Relaxed structures: Ca9In4

Films of Ca9In4 with (101) faces were cut to different thicknesses. Each has the bulk's composition, and bare surfaces. The in-plane lattice was held at the bulk's, and all atoms relaxed.

Ca9In4 (I4/m), relaxed in PBEsol:
{"group": "I4/m", "cell": {"a": 12.452, "c": 5.328}, "sites": [["Ca", "2a", 0, 0, 0], ["Ca", "8h", 0.1034, 0.1881, 0.5], ["Ca", "8h", 0.1122, 0.3828, 0], ["In", "8h", 0.0978, 0.7629, 0]]}

The (101) surface of Ca9In4 (I4/m), 4.9 Å film, relaxed in r2SCAN:
13
Lattice="9.3268 0.0015 0 -0.7806 9.2941 0 0 0 16.8854" pbc="T T F"
Ca 1.679 3.253 6.705
Ca 5.808 4.682 6.713
Ca -0.393 7.491 6.713
Ca 3.739 8.915 6.708
In 1.806 0.497 8.443
Ca 7.763 1.439 8.443
In 4.393 2.38 8.442
In 8.614 4.701 8.441
In 6.131 7.472 8.444
Ca 1.679 3.257 10.178
Ca 5.811 4.68 10.173
Ca -0.39 7.489 10.172
Ca 3.739 8.918 10.181

The (101) surface of Ca9In4 (I4/m), 4.9 Å film, relaxed in PBEsol:
13
Lattice="9.1991 0 0 -0.7714 9.1667 0 0 0 16.8854" pbc="T T F"
Ca 1.657 3.229 6.724
Ca 5.73 4.612 6.726
Ca -0.394 7.397 6.725
Ca 3.683 8.766 6.731
In 1.772 0.503 8.444
Ca 7.656 1.418 8.443
In 4.342 2.334 8.441
In 8.492 4.644 8.439
In 6.049 7.36 8.446
Ca 1.659 3.238 10.155
Ca 5.736 4.606 10.16
Ca -0.388 7.392 10.159
Ca 3.685 8.775 10.161

The (101) surface of Ca9In4 (I4/m), 9.8 Å film, relaxed in r2SCAN:
26
Lattice="9.3268 0.0015 0 -0.7806 9.2941 0 0 0 21.7838" pbc="T T F"
Ca 6.009 4.84 6.672
Ca 1.624 2.142 6.859
Ca -0.474 7.329 7.069
Ca 3.427 8.645 7.646
In 4.513 2.461 7.985
Ca 7.489 1.203 8.108
In 8.874 4.241 8.06
Ca 2.775 5.041 8.783
In 6.039 7.303 8.75
In 0.707 9.293 9.358
Ca 6.21 4.357 10.237
Ca -0.259 6.423 10.452
Ca 0.587 2.822 10.829
Ca 4.048 1.494 10.955
Ca 4.113 7.187 11.332
Ca 6.971 9.254 11.547
In 3.147 4.316 12.426
In 7.142 6.308 13.034
Ca 1.079 8.568 13.001
In 5.088 0.076 13.724
Ca 6.472 3.114 13.676
In 0.122 1.854 13.799
Ca 0.427 4.965 14.138
Ca 4.328 6.281 14.715
Ca 3.011 2.174 14.925
Ca 7.172 8.771 15.112

The (101) surface of Ca9In4 (I4/m), 9.8 Å film, relaxed in PBEsol:
26
Lattice="9.1991 0 0 -0.7714 9.1667 0 0 0 21.7838" pbc="T T F"
Ca 5.753 4.547 6.712
Ca 1.41 1.986 6.877
Ca -0.492 7.267 7.174
Ca 3.407 8.43 7.327
In 8.594 4.189 8.07
Ca 7.175 1.196 8.166
In 4.163 2.273 8.247
Ca 2.616 5.049 8.678
In 5.914 7.107 8.664
In 1.057 8.925 9.477
Ca 5.997 4.34 10.293
Ca 0.665 2.628 10.505
Ca -0.11 6.151 10.649
Ca 3.909 7.271 11.135
Ca 3.906 1.628 11.279
Ca 7.001 9.082 11.49
In 2.742 4.497 12.307
In 7.084 6.315 13.119
Ca 1.183 8.373 13.106
In 0.408 1.983 13.536
Ca 6.594 3.06 13.618
In 5.175 0.066 13.714
Ca 0.392 4.992 14.457
Ca 4.291 6.155 14.609
Ca 3.161 2.269 14.907
Ca 7.245 8.875 15.072

The (101) surface of Ca9In4 (I4/m), 14.7 Å film, relaxed in r2SCAN:
39
Lattice="9.3268 0.0015 0 -0.7806 9.2941 0 0 0 26.6822" pbc="T T F"
Ca 1.478 2.267 6.478
Ca 5.92 4.853 6.663
Ca 8.682 7.464 7.027
In 4.43 2.245 7.525
Ca 3.252 8.396 7.588
In 8.861 4.35 8.058
Ca 7.481 1.282 8.242
In 5.978 7.389 8.811
Ca 2.725 4.53 8.962
In 1.385 0.459 9.208
Ca 6.269 4.43 10.131
Ca -0.037 6.693 10.357
Ca 4.352 1.294 10.545
Ca 0.234 3.03 11.291
Ca 4.001 6.933 11.476
Ca 6.875 9.048 11.764
In 3.326 3.911 12.233
Ca 1.926 0.167 12.823
In 7.43 5.885 12.904
Ca 6.199 2.877 13.341
In 4.187 9.163 13.778
Ca 1.144 5.586 13.859
In 9.071 1.843 14.45
Ca 4.742 6.001 14.918
Ca 7.616 8.116 15.206
Ca 2.837 2.723 15.391
Ca 8.045 4.461 16.137
Ca 2.327 8.355 16.325
Ca 6.129 1.324 16.551
In 1.686 5.295 17.475
Ca 0.345 1.223 17.72
In 5.638 7.66 17.871
Ca 4.917 4.473 18.44
In 3.537 1.405 18.625
Ca 8.365 6.652 19.094
In 7.967 3.51 19.158
Ca 2.935 7.584 19.655
Ca 6.477 0.902 20.019
Ca 1.593 3.486 20.204

The (101) surface of Ca9In4 (I4/m), 14.7 Å film, relaxed in PBEsol:
39
Lattice="9.1991 0 0 -0.7714 9.1667 0 0 0 26.6822" pbc="T T F"
Ca 1.44 2.222 6.514
Ca 5.807 4.803 6.737
Ca 8.565 7.385 7.073
In 4.364 2.169 7.584
Ca 3.179 8.209 7.684
In 8.728 4.298 8.107
Ca 7.391 1.262 8.284
In 5.924 7.288 8.894
Ca 2.673 4.409 9.021
In 1.371 0.497 9.253
Ca 6.168 4.342 10.158
Ca -0.014 6.618 10.378
Ca 4.327 1.229 10.578
Ca 0.207 3.001 11.313
Ca 3.933 6.814 11.502
Ca 6.796 8.936 11.772
In 3.27 3.814 12.252
Ca 1.91 0.165 12.826
In 7.304 5.812 12.888
Ca 6.113 2.837 13.341
In 4.152 9.029 13.794
Ca 1.118 5.509 13.857
In 8.957 1.859 14.43
Ca 4.659 5.904 14.91
Ca 7.522 8.027 15.18
Ca 2.821 2.672 15.37
Ca 7.9 4.444 16.104
Ca 2.271 8.223 16.304
Ca 6.058 1.332 16.525
In 1.657 5.177 17.429
Ca 0.355 1.265 17.662
In 5.532 7.553 17.788
Ca 4.836 4.412 18.399
In 3.499 1.376 18.575
Ca 8.277 6.632 18.999
In 7.863 3.505 19.098
Ca 2.89 7.456 19.61
Ca 6.42 0.871 19.945
Ca 1.588 3.452 20.168
